Relaxed structures: amorphous Hf oxynitride with 31% N

A learned potential made each cell by melting and quenching, and DFT then relaxed it at 0 K.

A cell of the glass, with its volume free (Hf37N20O44), relaxed in r2SCAN+rVV10:
101
Lattice="10.8658 0 0 0 10.8658 0 0 0 10.8658" pbc="T T T"
Hf 1.804 0.231 0.06
O 7.967 5.111 0.25
O 5.652 6.707 0.277
N 2.977 6.634 0.59
Hf 9.309 9.172 0.672
N 10.093 3.091 0.842
N 10.511 7.303 0.768
Hf 5.703 0.692 0.896
O 1.85 3.798 0.939
O 4.47 4.411 1.03
N 10.716 10.524 1.145
Hf 8.96 1.435 1.241
N 7.03 2.483 1.172
N 7.702 10.498 1.158
O 2.451 9.255 1.293
Hf 4.283 8.222 1.36
Hf 7.373 6.441 1.678
N 1.788 1.208 1.996
Hf 2.804 5.213 2.179
O 5.24 9.948 2.155
Hf 0.56 2.925 2.339
N 4.72 1.576 2.432
Hf 5.498 3.377 2.515
O 6.048 7.771 2.501
O 8.592 8.122 2.464
Hf 1.169 10.112 2.721
Hf 10.441 6.681 2.768
O 8.783 5.464 2.884
O 3.722 6.917 3.02
Hf 7.091 9.544 2.955
O 9.688 1.726 3.053
N 0.835 5.067 3.1
O 6.293 5.377 3.167
O 0.861 8.139 3.399
N 3.598 3.823 3.529
Hf 3.068 1.629 3.556
O 2.726 10.557 4.177
Hf 5.221 7.067 4.337
N 0.996 2.545 4.393
Hf 7.832 4.442 4.428
O 10.863 10.343 4.42
O 7.768 10.767 4.406
N 6.247 3.118 4.697
O 6.744 8.357 4.905
Hf 10.319 1.404 4.953
O 10.205 6.65 4.99
Hf 0.423 4.425 5.051
N 9.369 3.368 5.283
O 4.037 8.439 5.328
Hf 0.428 8.506 5.335
Hf 3.924 3.95 5.509
O 3.31 1.843 5.716
O 7.606 5.659 5.976
N 4.769 5.812 5.975
Hf 7.466 9.765 6.123
Hf 3.48 10.392 6.089
O 5.489 0.11 6.19
O 2.054 4.26 6.308
Hf 6.27 1.995 6.386
O 1.732 6.978 6.361
N 9.434 8.87 6.472
O 1.416 9.662 6.694
Hf 9.187 6.818 6.838
O 8.037 0.9 6.997
O 10.394 4.982 6.996
Hf 3.656 7.329 7.034
N 0.055 1.788 7.064
O 4.969 3.344 7.173
Hf 9.423 3.135 7.4
Hf 6.204 5.063 7.495
Hf 1.993 2.179 7.582
O 7.408 3.313 7.656
O 3.963 9.135 7.731
O 3.24 0.635 7.92
Hf 1.257 5.614 7.973
Hf 10.833 9.317 8.211
N 6.782 9.446 8.187
O 7.859 6.382 8.41
O 5.197 6.628 8.447
N 10.578 7.324 8.419
O 2.12 3.853 8.718
O 2.773 6.649 8.833
Hf 7.864 0.241 8.936
Hf 4.718 10.573 9.01
O 9.418 4.093 9.239
Hf 6.51 7.866 9.427
O 5.851 4.371 9.458
O 9.405 9.837 9.529
N 6.156 1.105 9.582
O 1.277 1.617 9.59
O 1.382 9.385 9.684
O 8.81 1.718 9.894
N 0.584 5.535 9.963
Hf 9.457 6.1 9.998
Hf 7.48 3.329 10.178
Hf 4.302 5.547 10.24
Hf 0.588 3.51 10.277
O 5.066 9.021 10.378
Hf 1.409 7.439 10.512
O 3.807 0.395 10.708
O 8.04 7.654 10.726

A cell of the glass, with its volume free (Hf37N20O44), relaxed in r2SCAN+rVV10:
101
Lattice="10.8761 0 0 0 10.8761 0 0 0 10.8761" pbc="T T T"
N 9.864 3.021 0.145
Hf 4.426 5.22 0.062
Hf 7.079 10.492 0.128
Hf 5.673 2.397 0.544
Hf 8.762 4.769 0.654
O 6.526 5.537 0.694
Hf 9.647 8.761 0.671
N 2.669 9.836 0.852
Hf 1.421 6.054 0.994
Hf 6.728 7.536 0.993
O 3.834 1.492 1.054
O 3.359 6.625 1.143
O 8.856 6.863 1.182
Hf 10.135 1.313 1.374
O 7.206 3.298 1.39
O 0.434 7.733 1.52
O 10.825 10.266 1.477
Hf 2.32 2.927 1.555
N 5.033 8.623 1.595
N 4.52 4.004 1.713
O 6.179 0.618 1.791
N 8.06 9.238 2.016
Hf 4.296 10.516 2.118
N 1.384 4.624 2.507
Hf 1.465 9.286 2.508
O 0.75 1.919 2.571
O 9.072 4.612 2.609
Hf 6.278 4.711 2.672
O 8.786 1.153 2.754
N 6.764 6.775 3.119
Hf 7.459 10.74 3.338
O 2.611 10.798 3.368
O 3.088 2.5 3.508
Hf 8.592 7.608 3.499
Hf 4.666 7.759 3.578
O 4.559 5.703 3.847
N 2.62 8.014 3.768
O 5.382 9.82 3.86
Hf 3.014 4.424 3.991
Hf 10.539 4.639 3.975
O 0.029 9.1 4.022
Hf 1.636 1.434 4.449
O 6.163 3.728 4.412
N 10.113 6.564 4.522
N 8.148 9.196 4.838
O 1.701 5.647 4.881
O 9.147 3.434 5.147
Hf 1.069 7.518 5.108
O 7.103 0.758 5.195
O 10.485 0.911 5.312
N 0.976 3.318 5.303
Hf 9.971 9.937 5.605
Hf 7.247 2.696 5.754
Hf 5.374 5.442 5.784
N 5.311 7.584 5.828
Hf 6.174 9.512 5.799
N 3.715 4.151 5.999
O 2.135 0.834 6.256
O 7.143 4.786 6.438
O 0.947 9.172 6.443
Hf 10.371 2.577 6.583
O 4.564 10.504 6.602
Hf 1.728 4.695 6.726
O 1.543 6.705 7.141
O 5.839 2.211 7.223
Hf 2.656 10.082 7.182
O 8.45 2.797 7.472
O 9.4 10.052 7.562
O 9.593 6.96 7.681
Hf 8.536 5.159 7.792
O 4.826 5.5 7.829
N 6.591 9.383 7.828
Hf 4.282 3.322 7.898
N 10.74 4.509 7.859
Hf 5.317 7.486 8.064
O 7.237 6.724 8.284
Hf 5.55 0.345 8.398
O 2.332 3.595 8.359
N 10.603 1.788 8.548
Hf 8.318 8.422 8.472
O 3.688 8.63 8.465
O 3.747 1.316 8.575
Hf 0.418 6.779 8.804
O 1.712 10.416 8.967
Hf 10.584 10.703 9.044
Hf 8.643 2.243 9.476
Hf 0.64 3.49 9.629
O 8.124 4.338 9.553
O 10.353 8.541 9.574
N 6.78 1.397 9.866
O 4.933 3.57 9.864
O 1.973 7.19 10.026
O 5.193 7.077 10.139
Hf 2.975 0.492 10.302
N 4.935 10.366 10.253
O 10.777 5.491 10.441
N 7.713 8.642 10.38
N 9.17 0.219 10.51
Hf 3.642 8.363 10.656
O 1.476 1.843 10.82
O 2.338 4.37 10.857

A cell of the glass, with its volume free (Hf37N20O44), relaxed in r2SCAN+rVV10:
101
Lattice="10.795 0 0 0 10.795 0 0 0 10.795" pbc="T T T"
Hf 5.739 2.347 0.124
Hf 9.281 6.668 0.079
N 7.917 8.167 0.188
O 3.77 1.616 0.292
Hf 1.508 8.437 0.323
Hf 10.617 0.335 0.663
N 2.188 4.06 0.823
O 10.01 4.871 0.927
Hf 6.079 7.651 0.901
Hf 4.147 10.356 0.855
O 6.119 0.518 1.06
O 2.466 6.726 1.246
O 8.653 10.444 1.156
N 9.636 2.134 1.343
O 7.252 3.286 1.279
O 10.677 7.21 1.505
O 2.758 9.135 1.799
Hf 0.94 5.406 1.907
O 4.854 6.072 1.852
N 0.336 9.632 1.924
N 1.236 1.315 1.975
Hf 2.89 2.467 2.041
Hf 7.925 1.209 2.081
O 4.923 3.047 2.305
Hf 6.186 4.657 2.351
O 7.671 5.999 2.544
N 5.27 8.817 2.478
O 3.738 0.581 2.769
Hf 3.544 7.523 2.941
Hf 10.611 2.311 3.245
Hf 9.892 8.503 3.166
Hf 1.678 10.43 3.307
O 0.611 4.185 3.432
O 1.826 6.443 3.597
O 6.366 1.269 3.782
N 9.074 0.944 3.851
Hf 4.945 10.215 3.949
O 3 3.064 4.022
O 8.107 8.707 4.058
O 8.983 3.613 4.184
O 9.949 6.619 4.207
Hf 4.915 2.671 4.446
N 6.303 4.31 4.412
Hf 8.285 5.49 4.43
N 3.172 9.183 4.368
O 0.215 9.404 4.521
N 1.047 1.213 4.672
O 4.124 6.728 4.772
Hf 7.903 2.115 5.023
Hf 0.762 5.672 5.109
O 4.046 1.061 5.426
O 7.06 6.606 5.63
O 5.8 9.788 5.772
Hf 10.467 0.196 5.882
Hf 7.424 8.631 5.923
Hf 2.225 2.385 5.988
Hf 5.297 5.64 5.951
Hf 3.09 8.073 6.087
O 4.208 3.843 6.198
N 1.082 4.085 6.391
O 6.348 1.852 6.466
O 9.176 5.014 6.509
O 9.039 9.577 6.488
N 9.045 1.624 6.616
N 1.476 6.923 6.555
Hf 4.876 0.522 7.247
O 0.722 1.528 7.23
O 4.578 7.245 7.248
Hf 10.235 3.249 7.353
O 0.603 9.761 7.386
O 3.492 9.671 7.464
O 6.136 4.955 7.719
O 7.944 7.695 7.786
N 3.203 1.732 7.968
Hf 8.044 5.685 8.091
Hf 7.67 1.399 8.179
Hf 4.569 3.607 8.247
Hf 1.212 5.904 8.333
Hf 9.772 8.842 8.327
O 6.402 10.491 8.337
Hf 1.9 0.052 8.529
O 8.391 3.367 8.509
O 5.658 2.016 8.882
N 2.859 4.534 8.883
N 10.14 6.783 9.008
O 8.814 10.529 9.004
Hf 4.119 8.297 9.095
N 0.055 3.824 9.258
N 2.398 7.117 9.521
Hf 1.803 3.011 9.826
O 0.942 1.146 9.918
O 0.065 9.37 10.032
O 7.974 5.284 10.118
O 5.078 6.753 10.108
N 2.838 9.777 10.078
O 7.706 1.637 10.272
O 5.014 4.108 10.335
Hf 7.312 10.095 10.378
N 5.416 9.195 10.5
Hf 9.037 3.474 10.581
Hf 3.519 5.572 10.637

A cell of the glass, with its volume free (Hf38N20O46), relaxed in r2SCAN+rVV10:
104
Lattice="10.8207 0 0 0 10.8207 0 0 0 10.8207" pbc="T T T"
N 9.859 1.354 0.121
O 1.799 4.31 0.108
Hf 3.337 2.93 0.256
N 9.269 4.187 0.383
O 10.375 6.656 0.547
O 10.546 9.238 0.558
N 2.158 10.11 0.596
O 4.714 1.07 0.726
N 6.997 2.449 0.826
Hf 8.386 6.267 0.963
Hf 4.281 9.931 1.044
Hf 0.959 1.177 1.057
Hf 3.944 6.732 1.096
N 7.846 8.231 1.054
Hf 0.247 4.812 1.154
O 6.135 5.76 1.49
Hf 8.913 2.453 1.615
O 4.614 3.449 1.788
O 2.519 1.981 2.014
O 2.1 7.151 2.043
O 0.19 2.979 2.125
Hf 1.033 9.09 2.113
Hf 5.778 1.742 2.403
O 4.918 8.027 2.472
Hf 7.73 9.558 2.581
N 5.851 10.445 2.612
O 3.139 9.952 2.81
O 8.701 0.515 2.939
N 0.621 0.109 2.95
O 8.215 5.885 2.969
O 0.144 5.548 3.103
O 10.253 8.41 3.248
O 4.122 5.777 3.276
Hf 6.251 6.545 3.421
O 9.042 3.158 3.549
O 6.317 3.336 3.683
Hf 2.352 0.901 3.845
Hf 4.174 3.787 3.826
Hf 2.032 6.251 3.828
O 4.228 1.756 3.92
O 2.167 4.18 3.871
N 7.524 8.139 4.009
Hf 4.627 9.34 4.099
Hf 0.099 3.706 4.264
Hf 9.406 6.949 4.291
Hf 10.075 0.425 4.612
O 2.873 7.928 4.577
N 0.846 1.837 5.072
Hf 7.748 3.708 5.055
O 9.491 4.979 5.227
O 6.679 5.54 5.247
O 5.294 7.64 5.178
O 0.639 6.865 5.287
O 3.15 10.345 5.259
O 8.834 1.861 5.668
O 4.242 4.25 5.825
O 8.58 10.085 5.757
N 5.936 10.319 5.79
O 0.34 9.835 5.869
Hf 7.016 8.546 5.992
O 0.877 4.342 6.228
Hf 1.889 8.494 6.227
O 6.517 2.685 6.324
Hf 4.867 6.044 6.515
N 8.831 7.376 6.501
Hf 7.485 0.896 6.818
O 3.361 1.721 6.831
Hf 4.291 10.798 6.932
Hf 1.511 2.662 7.04
Hf 10.503 5.834 7.016
Hf 9.779 9.178 7.278
N 3.206 6.725 7.474
Hf 4.888 3.098 7.566
O 0.464 7.781 7.662
N 2.932 9.475 7.717
N 9.008 4.696 7.917
N 6.089 7.858 7.925
O 5.669 1.058 8.021
N 5.785 4.92 8.016
Hf 7.506 6.024 8.015
O 0.015 2.318 8.206
O 2.893 3.772 8.171
O 8.736 10.714 8.154
Hf 4.016 8.141 8.826
O 7.729 2.175 8.866
O 0.519 5.734 8.973
O 0.313 9.894 8.998
Hf 2.524 5.49 9.147
Hf 9.39 3.178 9.248
O 9.025 8.32 9.203
Hf 2.237 10.62 9.489
O 4.976 2.883 9.699
O 4.319 10.234 9.677
Hf 0.385 7.751 9.824
Hf 6.259 1.266 10.048
N 7.283 6.163 10.034
Hf 7.004 8.305 10.004
N 2.031 1.656 10.112
N 2.453 7.45 10.138
Hf 9.398 10.392 10.13
O 7.274 10.359 10.34
Hf 5.99 4.566 10.631
N 4.105 5.216 10.562
O 5.028 8.142 10.773

A cell of the glass, with its volume free (Hf37N20O44), relaxed in r2SCAN+rVV10:
101
Lattice="10.9705 0 0 0 10.9705 0 0 0 10.9705" pbc="T T T"
O 10.053 1.168 0.001
N 5.106 3.778 0.02
N 10.462 4.543 0.112
Hf 1.664 8.644 0.157
O 10.471 7.394 0.439
Hf 5.537 0.081 0.531
O 2.135 4.024 0.657
O 1.915 6.605 0.837
N 4.015 1.452 1.046
Hf 0.401 2.847 1.054
O 8.194 5.61 1.104
Hf 9.513 9.097 1.063
Hf 8.401 1.456 1.276
N 5.375 6.415 1.391
Hf 10.141 5.838 1.747
N 3.052 9.395 1.736
Hf 5.121 3.043 1.905
N 0.297 9.541 2.1
O 6.596 1.479 2.182
Hf 4.642 8.075 2.197
O 5.941 9.736 2.21
O 1.352 1.458 2.305
Hf 2.244 5.455 2.448
O 8.524 7.849 2.386
O 8.754 10.547 2.414
Hf 3.073 0.499 2.622
N 9.826 2.163 2.643
O 0.522 4.381 2.63
Hf 7.027 5.907 2.68
O 3.642 4.12 2.897
O 6.492 4.078 3.014
O 0.495 6.881 3.121
Hf 10.879 0.273 3.242
Hf 1.736 8.671 3.35
N 3.292 7.16 3.547
Hf 7.461 9.206 3.521
N 4.435 1.55 3.709
N 9.104 5.463 3.695
O 6.099 7.574 3.82
N 1.832 10.586 4.197
Hf 9.536 3.467 4.25
Hf 6.475 1.43 4.412
Hf 10.114 6.995 4.647
Hf 3.962 3.279 4.764
O 8.82 8.478 4.958
O 7.222 10.611 4.964
N 7.914 2.684 5.125
O 10.32 10.95 5.23
O 5.01 4.985 5.296
Hf 4.534 6.843 5.292
O 0.961 8.281 5.267
N 2.437 3.627 5.927
N 5.386 2.315 6.025
O 10.618 3.388 5.976
Hf 1.129 10.268 6.141
O 8.059 5.351 6.432
O 10.846 6.297 6.352
Hf 8.954 9.87 6.526
O 2.993 6.391 6.599
Hf 6.94 3.522 6.774
O 5.632 7.471 6.792
Hf 1.434 7.494 7.17
Hf 1.273 2.696 7.278
O 2.638 9.13 7.269
Hf 9.905 4.828 7.391
O 1.535 0.685 7.521
N 10.719 9.231 7.452
Hf 3.722 4.599 7.554
Hf 4.929 1.324 7.792
O 5.692 4.834 7.811
Hf 7.149 6.6 7.754
N 8.066 8.463 7.806
O 5.39 10.288 7.804
O 8.255 0.122 7.986
N 3.349 2.65 8.237
O 6.615 2.145 8.339
O 10.377 1.749 8.403
O 8.489 3.661 8.369
O 0.721 4.36 8.364
N 9.291 6.143 8.823
Hf 3.804 9.58 9.02
O 0.918 7.255 9.138
Hf 9.829 8.106 9.084
Hf 7.078 9.806 9.121
Hf 8.487 1.753 9.217
N 3.202 5.176 9.418
Hf 0.489 0.43 9.511
O 4.371 0.682 9.701
O 6.777 6.106 9.718
O 2.16 10.247 9.929
Hf 1.295 5.408 10.119
O 3.36 7.976 10.099
Hf 8.46 4.865 10.246
Hf 3.42 2.665 10.341
O 5.473 9.37 10.331
O 10.799 9.609 10.348
O 1.442 1.952 10.395
O 8.358 8.788 10.375
Hf 4.95 5.694 10.482
N 7.355 0.408 10.605
O 8.107 2.969 10.912

A cell of the glass, with its volume free (Hf37N20O44), relaxed in r2SCAN+rVV10:
101
Lattice="10.8333 0 0 0 10.8333 0 0 0 10.8333" pbc="T T T"
O 9.863 0.845 0.166
Hf 1.248 4.359 0.152
N 3.377 4.543 0.307
N 3.273 0.772 0.405
Hf 1.147 0.898 0.413
O 1.608 9.64 0.509
N 6.46 4.864 0.727
O 4.945 9.54 0.79
O 8.007 2.57 0.937
O 5.373 2.019 1.119
O 7.634 10.633 1.107
O 7.758 8.018 1.177
O 1.419 2.631 1.438
O 9.093 5.778 1.383
O 10.5 8.013 1.67
O 4.845 6.689 1.829
O 0.858 5.008 2.032
Hf 4.595 0.348 2.149
Hf 9.121 1.029 2.085
Hf 7.055 6.284 2.11
O 0.225 0.187 2.262
Hf 6.242 3.407 2.255
Hf 1.198 9.231 2.411
O 1.886 7.321 2.913
O 3.004 10.158 2.884
O 9.902 2.616 2.995
Hf 7.721 9.105 3.001
Hf 10.714 6.416 3.123
Hf 0.99 3.344 3.336
Hf 3.474 5.987 3.269
O 7.347 2.113 3.389
O 4.814 4.326 3.351
N 7.537 4.818 3.533
N 6.019 10.141 3.635
N 4.175 1.611 3.806
N 8.804 10.599 3.772
N 6.606 7.477 3.9
O 9.232 7.603 4
N 2.435 4.468 4.397
O 1.13 1.603 4.493
Hf 8.808 3.482 4.481
N 10.5 4.64 4.544
O 1.106 9.662 4.589
Hf 2.767 0.411 4.681
Hf 6.952 0.807 4.862
N 3.949 7.059 4.932
O 0.692 6.929 5.038
Hf 10.335 0.197 5.097
Hf 4.081 3.293 5.109
Hf 5.369 8.661 5.119
Hf 6.934 5.908 5.198
O 3.656 9.656 5.628
N 8.861 1.63 5.663
Hf 2.244 8.124 5.676
N 5.44 4.677 5.998
Hf 9.757 7.564 6.043
Hf 1.124 5.054 6.157
N 5.901 1.973 6.28
O 6.383 10.158 6.411
O 3.246 1.297 6.549
O 8.098 3.965 6.503
N 9.655 9.564 6.539
N 8.021 6.822 6.637
O 0.385 1 6.897
O 2.865 3.853 6.879
Hf 4.321 6.033 7.023
O 5.603 7.574 6.972
N 2.399 6.521 7.106
O 0.294 3.516 7.315
Hf 9.395 2.44 7.437
O 10.732 6.385 7.426
O 1.45 8.917 7.409
Hf 6.316 3.517 7.519
Hf 5.046 0.565 7.682
Hf 1.853 2.222 7.745
Hf 7.949 9.957 7.763
Hf 0.099 10.216 8.236
N 9.146 0.632 8.485
Hf 7.135 6.897 8.491
O 3.832 10.131 8.557
O 5.515 5.321 8.658
Hf 1.34 7.249 8.737
O 4.912 2.362 8.785
O 7.876 3.014 8.994
N 6.566 0.027 9.193
O 1.362 0.562 9.199
N 8.17 8.551 9.237
O 10.788 8.615 9.527
O 2.079 2.894 9.631
O 8.495 5.944 9.618
O 3.059 7.494 9.932
O 5.769 7.62 9.916
Hf 8.028 1.237 10.109
O 0.463 6.171 10.276
O 10.311 3.578 10.38
Hf 3.387 9.592 10.362
Hf 3.949 2.6 10.56
Hf 6.703 9.279 10.614
Hf 9.617 7.413 10.72
Hf 8.557 4.323 10.821
Hf 4.681 6.017 10.77
